Relaxed crystal structures

Na3TaSe2S2 (Fmm2), relaxed in r2SCAN+rVV10:
{"group": "Fmm2", "cell": {"a": 9.433, "b": 10.889, "c": 7.48}, "sites": [["Na", "4a", 0, 0, 0], ["Na", "8b", 0.25, 0.25, 0.0922], ["Ta", "4a", 0, 0, 0.5074], ["Se", "8c", 0, 0.1901, 0.3362], ["S", "8d", 0.1918, 0, 0.687]]}

Se2S10 (Pnnm), relaxed in r2SCAN+rVV10:
{"group": "Pnnm", "cell": {"a": 4.681, "b": 9.117, "c": 14.869}, "sites": [["Se", "4g", 0.254, 0.2851, 0], ["S", "8h", -0.0242, 0.3207, 0.1183], ["S", "8h", 0.757, 0.1299, 0.143], ["S", "4e", 0, 0, 0.2269]]}

S (P3121), relaxed in r2SCAN+rVV10:
{"group": "P3_121", "cell": {"a": 4.413, "c": 4.401}, "sites": [["S", "3a", 0.1915, 0, "1/3"]]}

SeS (C2), relaxed in r2SCAN+rVV10:
{"group": "C2", "cell": {"a": 7.568, "b": 4.336, "c": 18.839, "beta": 89.64}, "sites": [["S", "4c", 0.9031, 0.903, 0.0392], ["S", "4c", -0.0008, 0.1941, 0.1174], ["S", "4c", 0.1, 0.9052, 0.1942], ["Se", "4c", 0.8896, 0.8793, 0.2784], ["Se", "4c", 0.0006, 0.2166, 0.3674], ["Se", "4c", 0.1131, 0.8763, 0.4557]]}

SeS (C2), relaxed in r2SCAN:
{"group": "C2", "cell": {"a": 7.949, "b": 4.557, "c": 18.744, "beta": 89.69}, "sites": [["S", "4c", 0.908, 0.906, 0.0392], ["S", "4c", -0.0011, 0.183, 0.1177], ["S", "4c", 0.0957, 0.9093, 0.1947], ["Se", "4c", 0.8962, 0.8824, 0.2788], ["Se", "4c", 0.0003, 0.2028, 0.3677], ["Se", "4c", 0.1071, 0.8797, 0.4558]]}

S (P3121), relaxed in r2SCAN+rVV10:
{"group": "P3_121", "cell": {"a": 7.525, "c": 4.369}, "sites": [["S", "3a", 0.1132, 0, "1/3"], ["S", "6c", 0.2346, 0.6897, 0.9036]]}

Se4S5 (C2), relaxed in r2SCAN+rVV10:
{"group": "C2", "cell": {"a": 13.247, "b": 7.601, "c": 4.587, "beta": 89.06}, "sites": [["S", "2a", 0, 0.114, 0], ["Se", "4c", 0.0661, 0.9333, 0.3244], ["Se", "4c", 0.3494, 0.8812, 0.5621], ["S", "4c", 0.2727, 0.0399, 0.9082], ["S", "4c", 0.3807, 0.0802, 0.2178]]}

SeS2 (C2), relaxed in r2SCAN+rVV10:
{"group": "C2", "cell": {"a": 13.276, "b": 7.581, "c": 9.075, "beta": 89.51}, "sites": [["Se", "4c", 0.9347, 0.935, 0.09], ["S", "4c", 0.0022, 0.1117, 0.26], ["S", "4c", 0.0557, 0.9419, 0.4186], ["Se", "4c", 0.345, 0.879, 0.0393], ["S", "4c", 0.2729, 0.0446, 0.2123], ["S", "4c", 0.3808, 0.0689, 0.3721], ["S", "4c", 0.3405, 0.8893, 0.5329], ["S", "4c", 0.2672, 0.0354, 0.6912], ["Se", "4c", 0.3857, 0.0873, 0.8571]]}

SeS (P2/c), relaxed in r2SCAN+rVV10:
{"group": "P2/c", "cell": {"a": 8.525, "b": 13.416, "c": 9.303, "beta": 122.89}, "sites": [["Se", "4g", 0.664, 0.3363, 0.3293], ["Se", "4g", 0.756, 0.4475, 0.5552], ["S", "4g", 0.8079, 0.591, 0.4729], ["S", "4g", 0.5776, 0.6818, 0.3815], ["Se", "4g", 0.0891, 0.7924, 0.1891], ["Se", "4g", 0.3324, 0.9062, 0.3455], ["S", "4g", 0.2371, 0.0477, 0.2022], ["S", "4g", 0.1441, 0.1378, 0.3193]]}

SeS (C2), relaxed in r2SCAN+rVV10:
{"group": "C2", "cell": {"a": 13.315, "b": 7.664, "c": 18.472, "beta": 89.75}, "sites": [["Se", "4c", 0.9349, 0.9323, 0.0439], ["Se", "4c", -0.001, 0.1296, 0.131], ["Se", "4c", 0.0644, 0.9355, 0.2187], ["S", "4c", 0.9435, 0.9464, 0.303], ["S", "4c", -0.0001, 0.1111, 0.3812], ["S", "4c", 0.0555, 0.9454, 0.4605], ["Se", "4c", 0.3461, 0.8733, 0.0181], ["Se", "4c", 0.2653, 0.0441, 0.1068], ["Se", "4c", 0.39, 0.0711, 0.1957], ["S", "4c", 0.3369, 0.8881, 0.2808], ["S", "4c", 0.2751, 0.0448, 0.3594], ["S", "4c", 0.3849, 0.0674, 0.4374], ["S", "4c", 0.3434, 0.8917, 0.5165], ["S", "4c", 0.2733, 0.0412, 0.5946], ["S", "4c", 0.3814, 0.0824, 0.6715], ["Se", "4c", 0.3515, 0.8784, 0.754], ["Se", "4c", 0.264, 0.0388, 0.8423], ["Se", "4c", 0.3885, 0.0829, 0.9303]]}
